Relaxed structures from a DFT study of S on Mo's site at the 1/2⟨111⟩ 71° mixed dislocation in Mo (Im-3m)

They can include metastable forms and reference structures, such as a clean host or a free molecule. Learned potentials proposed many of the starting structures, and made any amorphous part.

The defect in the dipole's cell (Mo608S), relaxed in PBEsol with the first 414 atoms held:
609
Lattice="37.2058 0 -0.4518 1.2365 31.0146 0.4354 0 0 8.1315" pbc="T T T"
Mo 36.503 13.11 -0.17
Mo 25.064 1.937 -0.149
Mo 32.927 1.933 -0.083
Mo 28.993 4.07 -0.117
Mo 36.82 4.25 -0.085
Mo 21.181 4.267 -0.144
Mo 25.13 6.333 -0.12
Mo 32.86 6.316 -0.112
Mo 17.371 6.608 -0.111
Mo 28.992 8.49 -0.117
Mo 36.648 8.634 -0.127
Mo 21.357 8.67 -0.1
Mo 32.789 10.741 -0.128
Mo 25.204 10.775 -0.101
Mo 21.506 13.174 -0.055
Mo 13.905 9.036 0.001
Mo 17.725 11.089 -0.047
Mo 14.124 13.567 0.037
Mo 17.855 15.637 0.018
Mo 10.41 11.468 0.111
Mo 10.399 15.875 0.106
Mo 6.924 9.01 0.228
Mo 6.688 13.537 0.182
Mo 2.95 15.581 0.2
Mo 22.271 30.952 0.219
Mo 3.434 6.584 0.337
Mo 3.089 11.046 0.273
Mo 3.693 2.279 0.429
Mo 7.634 4.643 0.438
Mo 38.205 30.953 0.424
Mo 7.77 0.3 0.521
Mo 15.705 0.194 0.643
Mo 11.747 2.535 0.604
Mo 19.779 2.158 0.719
Mo 15.888 4.507 0.737
Mo 11.963 6.821 0.708
Mo 27.685 1.873 0.775
Mo 35.569 2.031 0.842
Mo 31.592 4.093 0.797
Mo 23.794 4.17 0.767
Mo 27.705 6.286 0.785
Mo 35.445 6.386 0.794
Mo 19.969 6.503 0.786
Mo 31.546 8.502 0.784
Mo 23.896 8.584 0.795
Mo 16.336 8.886 0.841
Mo 27.727 10.72 0.792
Mo 35.31 10.815 0.764
Mo 20.198 10.967 0.831
Mo 16.582 13.432 0.902
Mo 5.072 28.987 0.946
Mo 9.275 9.206 1.041
Mo 12.848 11.391 0.952
Mo 9.16 13.642 1.036
Mo 12.898 15.846 0.98
Mo 16.654 17.957 0.961
Mo 9.136 18.08 1.014
Mo 5.331 20.204 1.024
Mo 12.914 20.298 0.997
Mo 16.745 22.435 0.993
Mo 9.094 22.517 1.004
Mo 5.196 24.632 0.994
Mo 12.935 24.733 1.003
Mo 16.847 26.849 1.021
Mo 9.049 26.926 0.991
Mo 12.955 29.146 1.013
Mo 5.542 11.198 1.137
Mo 5.418 15.718 1.07
Mo 6.079 6.699 1.244
Mo 1.978 8.735 1.219
Mo 1.771 13.242 1.159
Mo 2.253 4.361 1.279
Mo 2.436 0.066 1.365
Mo 6.379 2.417 1.367
Mo 10.411 0.344 1.469
Mo 10.405 4.759 1.465
Mo 18.37 0.067 1.57
Mo 22.428 2.039 1.639
Mo 14.434 2.425 1.569
Mo 30.302 1.872 1.702
Mo 26.396 4.1 1.68
Mo 34.199 4.157 1.712
Mo 18.549 4.379 1.656
Mo 30.28 6.28 1.691
Mo 22.553 6.41 1.687
Mo 14.726 6.717 1.691
Mo 26.442 8.519 1.693
Mo 34.1 8.553 1.686
Mo 18.83 8.77 1.719
Mo 30.258 10.707 1.687
Mo 22.694 10.862 1.719
Mo 15.277 11.234 1.798
Mo 19.039 13.299 1.776
Mo 11.562 9.219 1.891
Mo 11.65 13.653 1.893
Mo 7.902 15.827 1.942
Mo 15.384 15.757 1.855
Mo 11.649 18.09 1.903
Mo 15.437 20.244 1.889
Mo 7.852 20.278 1.916
Mo 3.993 22.384 1.915
Mo 11.648 22.529 1.905
Mo 7.78 24.703 1.9
Mo 15.511 24.686 1.909
Mo 3.821 26.769 1.873
Mo 11.648 26.949 1.905
Mo 7.714 29.086 1.871
Mo 15.577 29.082 1.937
Mo 7.973 11.368 1.982
Mo 4.231 13.387 2.03
Mo 4.138 17.908 1.959
Mo 0.83 6.478 2.149
Mo 4.482 8.855 2.097
Mo 0.609 10.919 2.105
Mo 1.02 2.149 2.216
Mo 4.919 4.491 2.198
Mo 8.834 6.815 2.218
Mo 35.532 30.827 2.206
Mo 5.109 0.192 2.293
Mo 9.07 2.532 2.331
Mo 13.05 0.301 2.416
Mo 17.114 2.289 2.507
Mo 13.177 4.653 2.495
Mo 36.503 13.11 2.54
Mo 25.064 1.937 2.562
Mo 32.927 1.933 2.628
Mo 28.993 4.07 2.593
Mo 36.82 4.25 2.625
Mo 21.181 4.267 2.567
Mo 25.13 6.333 2.59
Mo 32.86 6.316 2.599
Mo 17.371 6.608 2.6
Mo 28.992 8.49 2.594
Mo 36.648 8.634 2.584
Mo 21.357 8.67 2.61
Mo 32.789 10.741 2.583
Mo 25.204 10.775 2.61
Mo 13.905 9.036 2.712
Mo 17.725 11.089 2.663
Mo 21.506 13.174 2.656
Mo 14.124 13.567 2.748
Mo 17.855 15.637 2.729
Mo 2.414 28.87 2.735
Mo 10.41 11.467 2.822
Mo 10.399 15.875 2.816
Mo 6.629 18.014 2.839
Mo 14.158 18.044 2.789
Mo 2.826 20.1 2.846
Mo 17.947 20.157 2.78
Mo 10.383 20.311 2.812
Mo 6.541 22.465 2.813
Mo 14.199 22.5 2.805
Mo 2.604 24.541 2.802
Mo 18.088 24.609 2.811
Mo 10.36 24.739 2.807
Mo 6.441 26.862 2.786
Mo 14.244 26.919 2.819
Mo 10.339 29.147 2.796
Mo 6.924 9.01 2.939
Mo 6.688 13.537 2.893
Mo 2.95 15.581 2.911
Mo 18.212 28.98 2.86
Mo 22.271 30.952 2.93
Mo 3.434 6.584 3.047
Mo 3.089 11.046 2.983
Mo 3.693 2.279 3.139
Mo 7.634 4.643 3.148
Mo 38.205 30.953 3.135
Mo 7.77 0.3 3.232
Mo 11.747 2.535 3.315
Mo 15.705 0.194 3.353
Mo 19.779 2.158 3.43
Mo 15.888 4.507 3.448
Mo 11.963 6.821 3.419
Mo 27.685 1.873 3.485
Mo 31.592 4.093 3.508
Mo 23.794 4.17 3.477
Mo 27.705 6.286 3.495
Mo 35.445 6.386 3.505
Mo 19.969 6.503 3.497
Mo 31.546 8.502 3.495
Mo 23.896 8.584 3.505
Mo 27.727 10.72 3.502
Mo 35.31 10.815 3.475
Mo 20.198 10.967 3.542
Mo 35.569 2.031 3.553
Mo 16.336 8.886 3.552
Mo 16.582 13.432 3.612
Mo 12.848 11.391 3.662
Mo 9.16 13.642 3.746
Mo 12.898 15.846 3.691
Mo 16.654 17.957 3.672
Mo 9.136 18.08 3.725
Mo 5.331 20.204 3.735
Mo 12.914 20.298 3.707
Mo 16.745 22.435 3.704
Mo 9.094 22.517 3.714
Mo 5.196 24.632 3.704
Mo 12.935 24.733 3.714
Mo 16.847 26.849 3.732
Mo 9.049 26.926 3.701
Mo 5.072 28.987 3.657
Mo 12.955 29.146 3.724
Mo 9.274 9.205 3.752
Mo 5.542 11.198 3.848
Mo 5.418 15.718 3.78
Mo 1.978 8.735 3.929
Mo 1.771 13.242 3.869
Mo 2.253 4.361 3.99
Mo 6.079 6.699 3.954
Mo 2.436 0.066 4.075
Mo 6.379 2.417 4.078
Mo 10.411 0.344 4.179
Mo 10.405 4.759 4.176
Mo 18.37 0.067 4.28
Mo 22.428 2.039 4.349
Mo 14.434 2.425 4.279
Mo 30.302 1.872 4.413
Mo 26.396 4.1 4.39
Mo 34.199 4.157 4.423
Mo 18.549 4.379 4.367
Mo 30.28 6.28 4.402
Mo 22.553 6.41 4.398
Mo 14.726 6.717 4.402
Mo 26.442 8.519 4.404
Mo 34.1 8.553 4.396
Mo 18.83 8.77 4.429
Mo 30.258 10.707 4.397
Mo 22.694 10.862 4.429
Mo 15.277 11.234 4.509
Mo 19.039 13.299 4.487
Mo 11.562 9.219 4.602
Mo 11.65 13.653 4.603
Mo 15.384 15.757 4.565
Mo 11.649 18.09 4.613
Mo 15.437 20.244 4.6
Mo 7.852 20.278 4.627
Mo 3.993 22.384 4.626
Mo 11.648 22.529 4.616
Mo 7.78 24.703 4.61
Mo 15.511 24.686 4.619
Mo 3.821 26.769 4.584
Mo 11.648 26.949 4.616
Mo 7.714 29.086 4.581
Mo 15.577 29.082 4.647
Mo 7.973 11.368 4.693
Mo 4.231 13.387 4.741
Mo 7.902 15.827 4.653
Mo 4.138 17.908 4.669
Mo 4.482 8.855 4.808
Mo 0.609 10.919 4.816
Mo 1.02 2.149 4.926
Mo 4.919 4.491 4.909
Mo 0.83 6.478 4.86
Mo 8.834 6.815 4.928
Mo 35.532 30.827 4.917
Mo 5.109 0.192 5.004
Mo 9.07 2.532 5.041
Mo 13.05 0.301 5.126
Mo 17.114 2.289 5.218
Mo 13.177 4.653 5.205
Mo 25.064 1.937 5.272
Mo 32.927 1.933 5.338
Mo 28.993 4.07 5.304
Mo 36.82 4.25 5.336
Mo 21.181 4.267 5.277
Mo 25.13 6.333 5.301
Mo 32.86 6.316 5.309
Mo 17.371 6.608 5.31
Mo 28.992 8.49 5.304
Mo 36.648 8.634 5.294
Mo 21.357 8.67 5.321
Mo 32.788 10.741 5.293
Mo 25.204 10.775 5.32
Mo 36.503 13.11 5.251
Mo 13.905 9.036 5.422
Mo 17.725 11.089 5.374
Mo 21.506 13.174 5.366
Mo 17.855 15.637 5.439
Mo 2.414 28.87 5.445
Mo 10.41 11.467 5.532
Mo 14.124 13.567 5.459
Mo 10.399 15.875 5.527
Mo 14.158 18.044 5.5
Mo 17.947 20.157 5.49
Mo 10.383 20.311 5.522
Mo 6.541 22.465 5.524
Mo 14.199 22.5 5.516
Mo 2.604 24.541 5.512
Mo 18.088 24.609 5.522
Mo 10.36 24.739 5.518
Mo 6.441 26.862 5.497
Mo 14.244 26.919 5.529
Mo 10.339 29.147 5.507
Mo 6.924 9.01 5.649
Mo 6.688 13.537 5.603
Mo 2.95 15.581 5.621
Mo 6.629 18.014 5.55
Mo 2.826 20.1 5.556
Mo 18.212 28.98 5.57
Mo 22.271 30.952 5.64
Mo 3.089 11.046 5.694
Mo 3.693 2.279 5.85
Mo 3.434 6.584 5.758
Mo 38.205 30.953 5.845
Mo 7.77 0.3 5.942
Mo 7.634 4.642 5.859
Mo 11.747 2.535 6.025
Mo 15.705 0.194 6.064
Mo 19.779 2.158 6.14
Mo 11.963 6.821 6.129
Mo 27.685 1.873 6.196
Mo 31.592 4.093 6.218
Mo 23.794 4.17 6.188
Mo 15.888 4.507 6.158
Mo 27.705 6.286 6.206
Mo 35.445 6.386 6.215
Mo 19.969 6.503 6.207
Mo 31.546 8.502 6.205
Mo 23.896 8.584 6.216
Mo 27.727 10.72 6.213
Mo 35.31 10.815 6.185
Mo 35.569 2.031 6.263
Mo 16.336 8.886 6.262
Mo 20.198 10.967 6.252
Mo 16.582 13.432 6.323
Mo 12.848 11.39 6.373
Mo 12.898 15.846 6.401
Mo 16.654 17.957 6.382
Mo 9.136 18.08 6.435
Mo 5.331 20.204 6.445
Mo 12.914 20.298 6.418
Mo 16.745 22.435 6.415
Mo 9.094 22.517 6.425
Mo 5.196 24.632 6.415
Mo 12.935 24.733 6.424
Mo 16.847 26.849 6.442
Mo 9.049 26.926 6.412
Mo 5.072 28.987 6.367
Mo 12.955 29.146 6.434
Mo 9.274 9.206 6.463
Mo 9.16 13.642 6.457
Mo 5.418 15.718 6.491
Mo 1.978 8.735 6.64
Mo 5.542 11.198 6.558
Mo 1.771 13.242 6.58
Mo 2.253 4.361 6.7
Mo 6.079 6.699 6.665
Mo 2.436 0.066 6.786
Mo 6.379 2.417 6.789
Mo 10.411 0.344 6.89
Mo 10.405 4.758 6.887
Mo 18.37 0.067 6.991
Mo 14.434 2.425 6.99
Mo 30.302 1.872 7.124
Mo 22.428 2.039 7.06
Mo 26.396 4.1 7.101
Mo 34.199 4.157 7.134
Mo 18.549 4.379 7.078
Mo 30.28 6.28 7.113
Mo 22.553 6.41 7.109
Mo 14.726 6.717 7.113
Mo 26.442 8.519 7.115
Mo 34.1 8.553 7.107
Mo 18.83 8.77 7.14
Mo 30.258 10.707 7.108
Mo 22.694 10.862 7.14
Mo 15.277 11.234 7.22
Mo 19.039 13.299 7.198
Mo 11.562 9.219 7.313
Mo 11.65 13.653 7.314
Mo 15.384 15.757 7.276
Mo 11.649 18.09 7.324
Mo 15.437 20.244 7.311
Mo 7.852 20.278 7.338
Mo 3.993 22.384 7.337
Mo 11.648 22.529 7.327
Mo 7.78 24.703 7.321
Mo 15.511 24.686 7.33
Mo 3.821 26.769 7.295
Mo 11.648 26.949 7.327
Mo 7.714 29.086 7.292
Mo 7.973 11.368 7.404
Mo 7.902 15.827 7.364
Mo 4.138 17.908 7.38
Mo 15.577 29.082 7.358
Mo 4.482 8.855 7.519
Mo 0.609 10.919 7.527
Mo 4.231 13.387 7.452
Mo 1.02 2.149 7.637
Mo 4.919 4.491 7.62
Mo 0.83 6.478 7.571
Mo 8.834 6.815 7.639
Mo 35.532 30.827 7.627
Mo 5.109 0.192 7.715
Mo 13.05 0.301 7.837
Mo 9.07 2.532 7.752
Mo 17.114 2.289 7.929
Mo 13.177 4.653 7.916
Mo 14.158 18.044 8.211
Mo 17.947 20.157 8.201
Mo 10.383 20.311 8.233
Mo 6.541 22.465 8.235
Mo 14.199 22.5 8.227
Mo 2.604 24.541 8.223
Mo 18.088 24.609 8.233
Mo 10.36 24.739 8.229
Mo 6.441 26.862 8.208
Mo 14.244 26.919 8.24
Mo 2.414 28.87 8.156
Mo 10.339 29.147 8.218
Mo 6.629 18.014 8.261
Mo 2.826 20.1 8.267
Mo 18.212 28.98 8.281
Mo 32.736 15.204 -0.16
Mo 28.992 12.926 -0.115
Mo 25.257 15.262 -0.063
Mo 21.603 17.722 0.011
Mo 25.376 19.788 -0.014
Mo 21.823 22.249 0.069
Mo 25.946 24.287 0.11
Mo 22.104 26.634 0.133
Mo 26.218 28.579 0.226
Mo 30.265 26.259 0.324
Mo 30.23 30.674 0.322
Mo 34.267 28.607 0.423
Mo 34.565 24.322 0.55
Mo 35.072 19.841 0.647
Mo 35.219 15.31 0.716
Mo 31.476 17.38 0.748
Mo 31.187 21.838 0.711
Mo 31.507 12.94 0.773
Mo 23.985 13.059 0.825
Mo 27.742 15.168 0.806
Mo 27.796 19.629 0.826
Mo 20.321 15.51 0.895
Mo 24.06 17.583 0.886
Mo 24.335 22.13 0.933
Mo 20.446 20.054 0.957
Mo 1.45 22.283 1.022
Mo 20.68 24.514 1.001
Mo 1.184 26.657 0.961
Mo 1.659 17.781 1.081
Mo 28.818 24.125 1.075
Mo 24.771 26.498 1.057
Mo 20.867 28.858 1.07
Mo 24.939 30.821 1.147
Mo 28.902 28.472 1.19
Mo 32.872 30.72 1.268
Mo 33.017 26.385 1.361
Mo 36.951 28.741 1.36
Mo 37.539 19.98 1.514
Mo 33.659 22.027 1.547
Mo 37.207 24.433 1.451
Mo 37.688 15.442 1.587
Mo 33.945 17.496 1.603
Mo 26.482 12.971 1.709
Mo 34.013 13.009 1.658
Mo 30.242 15.141 1.681
Mo 26.525 17.463 1.738
Mo 30.201 19.535 1.678
Mo 22.785 15.382 1.77
Mo 19.136 17.846 1.843
Mo 22.92 19.929 1.833
Mo 26.736 21.954 1.808
Mo 19.288 22.35 1.888
Mo 23.286 24.405 1.899
Mo 19.466 26.75 1.933
Mo 27.495 26.341 2.012
Mo 23.537 28.722 1.995
Mo 27.592 30.712 2.086
Mo 31.577 28.49 2.172
Mo 31.827 24.185 2.293
Mo 35.727 26.531 2.302
Mo 36.131 22.169 2.397
Mo 36.401 17.643 2.467
Mo 32.641 19.677 2.501
Mo 28.993 12.928 2.596
Mo 32.737 15.2 2.554
Mo 25.252 15.254 2.645
Mo 28.99 17.35 2.606
Mo 29.042 21.782 2.586
Mo 21.602 17.72 2.723
Mo 25.357 19.769 2.701
Mo 21.822 22.248 2.778
Mo 25.945 24.29 2.822
Mo 22.103 26.634 2.843
Mo 26.216 28.584 2.935
Mo 30.249 26.253 3.028
Mo 30.23 30.674 3.032
Mo 34.266 28.605 3.134
Mo 34.568 24.322 3.258
Mo 35.221 15.308 3.426
Mo 35.074 19.837 3.357
Mo 31.319 21.816 3.448
Mo 31.506 12.938 3.483
Mo 23.987 13.062 3.536
Mo 27.736 15.169 3.512
Mo 31.475 17.385 3.456
Mo 27.782 19.605 3.544
Mo 20.32 15.51 3.604
Mo 24.065 17.583 3.595
Mo 20.445 20.055 3.668
Mo 24.315 22.125 3.652
Mo 1.448 22.283 3.732
Mo 20.681 24.513 3.713
Mo 1.184 26.657 3.672
Mo 1.659 17.781 3.792
Mo 28.712 24.181 3.807
Mo 24.779 26.495 3.769
Mo 20.867 28.857 3.781
Mo 28.901 28.477 3.899
Mo 24.939 30.821 3.858
Mo 32.873 30.722 3.979
Mo 33.014 26.381 4.063
Mo 36.951 28.742 4.07
Mo 37.539 19.98 4.224
Mo 37.206 24.433 4.161
Mo 37.688 15.442 4.298
Mo 33.938 17.495 4.314
Mo 33.67 22.023 4.265
Mo 26.483 12.97 4.421
Mo 34.011 13.009 4.369
Mo 30.245 15.146 4.395
Mo 30.216 19.541 4.383
Mo 22.782 15.381 4.481
Mo 26.517 17.444 4.46
Mo 22.921 19.93 4.546
Mo 26.712 21.95 4.496
Mo 19.136 17.846 4.554
Mo 19.29 22.349 4.599
Mo 23.285 24.404 4.609
Mo 19.465 26.75 4.643
Mo 27.487 26.351 4.724
Mo 23.536 28.722 4.705
Mo 27.593 30.714 4.796
Mo 31.575 28.491 4.877
Mo 31.831 24.207 4.999
Mo 35.728 26.532 5.012
Mo 36.137 22.167 5.11
Mo 36.4 17.641 5.177
Mo 32.645 19.673 5.224
Mo 28.992 12.928 5.305
Mo 32.74 15.195 5.263
Mo 28.99 17.344 5.31
Mo 29.038 21.769 5.295
Mo 25.255 15.257 5.353
Mo 21.603 17.722 5.432
Mo 25.362 19.783 5.419
Mo 21.821 22.248 5.492
Mo 25.946 24.268 5.542
Mo 22.104 26.634 5.554
Mo 26.218 28.583 5.647
Mo 30.231 30.675 5.743
Mo 30.258 26.261 5.751
Mo 34.265 28.606 5.843
Mo 34.57 24.321 5.966
Mo 35.22 15.309 6.138
Mo 35.076 19.836 6.07
Mo 31.507 12.939 6.195
Mo 23.986 13.062 6.248
Mo 27.741 15.164 6.228
Mo 31.464 17.396 6.176
Mo 27.783 19.572 6.248
Mo 31.317 21.825 6.16
Mo 20.319 15.51 6.316
Mo 24.057 17.583 6.308
Mo 20.446 20.055 6.379
Mo 24.326 22.126 6.373
Mo 1.449 22.283 6.443
Mo 20.68 24.512 6.423
Mo 1.183 26.656 6.381
Mo 1.659 17.78 6.502
Mo 28.723 24.209 6.493
Mo 24.777 26.496 6.477
Mo 20.867 28.857 6.491
Mo 28.901 28.479 6.61
Mo 24.94 30.819 6.569
Mo 32.872 30.721 6.69
Mo 33.025 26.389 6.771
Mo 36.951 28.742 6.781
Mo 37.539 19.978 6.936
Mo 37.206 24.432 6.874
Mo 37.687 15.442 7.008
Mo 33.94 17.498 7.024
Mo 33.664 22.021 6.986
Mo 26.482 12.972 7.131
Mo 34.013 13.007 7.081
Mo 30.242 15.143 7.103
Mo 30.2 19.559 7.097
Mo 22.784 15.381 7.191
Mo 26.511 17.432 7.168
Mo 26.871 21.968 7.249
Mo 19.136 17.846 7.265
Mo 22.924 19.931 7.259
Mo 19.289 22.349 7.31
Mo 23.288 24.404 7.321
Mo 27.492 26.344 7.444
Mo 19.465 26.75 7.353
Mo 23.536 28.722 7.415
Mo 27.593 30.713 7.507
Mo 31.577 28.489 7.593
Mo 31.888 24.209 7.717
Mo 35.727 26.531 7.722
S 29.141 22.087 7.779
Mo 36.135 22.169 7.821
Mo 36.4 17.644 7.888
Mo 32.636 19.671 7.937
Mo 28.988 17.356 8.025
